Relaxed crystal structures

Nb3MoSe8 (Pm), relaxed in r2SCAN+rVV10:
{"group": "Pm", "cell": {"a": 5.939, "b": 3.428, "c": 13.038, "beta": 98.75}, "sites": [["Nb", "1a", 0, 0, 0], ["Nb", "1a", 0.4928, 0, 0.4997], ["Nb", "1b", 0.5029, 0.5, -0.0001], ["Mo", "1b", 0.0108, 0.5, 0.4995], ["Se", "1a", 0.2908, 0, 0.87], ["Se", "1a", 0.3776, 0, 0.1296], ["Se", "1a", 0.7967, 0, 0.3744], ["Se", "1a", 0.8802, 0, 0.6245], ["Se", "1b", 0.2877, 0.5, 0.3689], ["Se", "1b", 0.3746, 0.5, 0.63], ["Se", "1b", 0.7903, 0.5, 0.8685], ["Se", "1b", 0.8775, 0.5, 0.1309]]}

Nb3MoSe8 (P63/mmc), relaxed in r2SCAN+rVV10:
{"group": "P6_3/mmc", "cell": {"a": 6.869, "c": 12.619}, "sites": [["Mo", "2b", 0, 0, 0.25], ["Nb", "6h", 0.5073, 0.0146, 0.25], ["Se", "12k", 0.1654, 0.3308, 0.1214], ["Se", "4f", "1/3", "2/3", 0.6119]]}

NbMoSe4 (P-6m2), relaxed in r2SCAN+rVV10:
{"group": "P-6m2", "cell": {"a": 3.391, "c": 12.922}, "sites": [["Nb", "1a", 0, 0, 0], ["Mo", "1b", 0, 0, 0.5], ["Se", "2h", "1/3", "2/3", 0.131], ["Se", "2i", "2/3", "1/3", 0.3741]]}

NbMoSe4 (Pmmn), relaxed in r2SCAN+rVV10:
{"group": "Pmmn", "origin": 2, "cell": {"a": 3.394, "b": 12.936, "c": 5.877}, "sites": [["Nb", "2a", 0.25, 0.25, 0.0736], ["Mo", "2b", 0.25, 0.75, 0.4108], ["Se", "4e", 0.25, 0.1245, 0.4188], ["Se", "4e", 0.25, 0.8804, 0.0884]]}

CoNb3Se8 (P-6m2), relaxed in r2SCAN+rVV10:
{"group": "P-6m2", "cell": {"a": 3.47, "c": 24.422}, "sites": [["Co", "1a", 0, 0, 0], ["Nb", "1d", "1/3", "2/3", 0.5], ["Nb", "2h", "1/3", "2/3", 0.2406], ["Se", "2g", 0, 0, 0.4318], ["Se", "2h", "1/3", "2/3", 0.0542], ["Se", "2i", "2/3", "1/3", 0.1722], ["Se", "2i", "2/3", "1/3", 0.3082]]}

CoNb3Se8 (P2/m), relaxed in r2SCAN+rVV10:
{"group": "P2/m", "cell": {"a": 8.64, "b": 6.965, "c": 8.659, "beta": 91.35}, "sites": [["Co", "1a", 0, 0, 0], ["Co", "1h", 0.5, 0.5, 0.5], ["Nb", "1b", 0, 0.5, 0], ["Nb", "1g", 0.5, 0, 0.5], ["Nb", "4o", 0.2354, 0.2462, 0.2341], ["Se", "2m", 0.027, 0, 0.2972], ["Se", "2m", 0.4599, 0, 0.1998], ["Se", "2n", 0.0288, 0.5, 0.2986], ["Se", "2n", 0.4576, 0.5, 0.2238], ["Se", "4o", 0.2121, 0.2464, 0.9473], ["Se", "4o", 0.2975, 0.2648, 0.5386]]}

Nb3MoSe8 (R3m), relaxed in r2SCAN+rVV10:
{"group": "R3m", "cell": {"a": 6.867, "c": 19.275}, "sites": [["Mo", "3a", 0, 0, 0], ["Nb", "9b", 0.5006, 0.4994, 0.0001], ["Se", "9b", 0.1646, 0.8354, 0.0857], ["Se", "9b", 0.1646, 0.8354, 0.9142], ["Se", "3a", 0, 0, 0.7538], ["Se", "3a", 0, 0, 0.5792]]}
